Relaxed point defects in Cu3Ag (P4/nmm)

Each is one defect in a periodic cell, named by the atoms that it adds and removes. Nearby atoms may have rearranged, and its site needn't be the most stable one. Unless it was free, the lattice is the bulk crystal's, which may come from another functional.

One Cu vacancy (Ag24Cu71), relaxed in r2SCAN:
95
Lattice="5.4929 -8.2393 0 5.4929 8.2393 0 -2.7464 2.7464 13.7118" pbc="T T T"
Cu 6.183 -2.015 0.749
Cu 6.176 3.384 0.74
Cu 3.467 -4.878 0.8
Cu 6.181 -4.886 0.792
Cu 3.402 -1.994 0.806
Cu 8.958 -1.996 0.805
Cu 0.683 0.689 0.775
Cu 3.385 0.691 0.824
Cu 6.181 0.69 0.754
Cu 8.976 0.687 0.823
Cu 3.401 3.365 0.797
Cu 6.175 6.253 0.8
Cu 4.812 -3.421 2.256
Cu 7.546 -3.42 2.258
Cu 4.825 -0.678 2.316
Cu 7.534 -0.677 2.318
Cu 4.824 2.056 2.316
Cu 7.534 2.056 2.313
Cu 4.81 4.782 2.259
Cu 7.547 4.781 2.255
Cu 4.867 -6.236 2.432
Cu 2 -0.628 2.429
Cu 1.999 2.003 2.431
Cu 4.865 7.612 2.434
Cu 3.43 -4.784 3.83
Cu 6.176 -4.703 3.845
Cu 3.434 -2.087 3.823
Cu 3.433 3.453 3.83
Cu 6.182 6.071 3.838
Cu 3.429 6.153 3.825
Cu 6.177 -2.068 3.853
Cu 3.514 0.689 3.861
Cu 6.179 0.693 3.883
Cu 8.842 0.696 3.862
Cu 6.181 3.436 3.858
Ag 2.043 -0.676 5.636
Ag 4.821 7.566 5.634
Ag 4.819 -6.187 5.655
Ag 2.042 2.049 5.651
Ag 2.063 -3.428 5.768
Ag 4.803 -3.443 5.769
Ag 4.801 -0.698 5.753
Ag 7.556 -0.697 5.752
Ag 4.801 2.074 5.765
Ag 7.556 2.074 5.771
Ag 2.062 4.795 5.766
Ag 4.804 4.812 5.764
Ag 0.688 0.684 7.882
Ag 3.419 0.687 7.913
Ag 3.438 6.181 7.946
Ag 6.179 6.198 7.931
Ag 3.448 8.921 7.915
Ag 3.437 -4.808 7.988
Ag 3.43 -2.055 7.951
Ag 6.182 -2.066 7.965
Ag 6.179 0.683 7.956
Ag 0.689 3.415 7.969
Ag 3.431 3.432 7.982
Ag 6.179 3.439 8.001
Cu 2.059 -0.665 9.846
Cu 4.788 -0.672 9.849
Cu -0.679 2.002 9.849
Cu 2.081 7.551 9.85
Cu 4.809 7.559 9.845
Cu 2.059 -3.384 9.861
Cu 4.808 -3.401 9.86
Cu 2.065 2.011 9.857
Cu 4.783 2.016 9.86
Cu 7.569 2.006 9.853
Cu 2.072 4.832 9.869
Cu 4.798 4.848 9.869
Cu 3.436 -4.814 11.345
Cu 0.685 3.421 11.348
Cu 6.181 3.423 11.337
Cu 0.687 -2.024 11.422
Cu 3.432 -2.023 11.426
Cu 0.688 0.662 11.433
Cu 6.179 0.661 11.414
Cu 3.433 3.425 11.393
Cu 0.687 6.21 11.41
Cu 3.441 8.892 11.436
Cu 3.429 0.672 11.459
Cu 3.438 6.2 11.451
Cu 2.06 -3.461 12.9
Cu -0.69 2.085 12.919
Cu 2.027 2.089 12.947
Cu 4.843 2.087 12.94
Cu 7.553 2.082 12.909
Cu -0.687 4.781 12.902
Cu 2.025 4.778 12.93
Cu 4.843 4.775 12.932
Cu 2.051 -0.693 13.016
Cu 4.82 -0.692 13.008
Cu 2.045 7.558 13.007
Cu 4.82 7.557 13.018
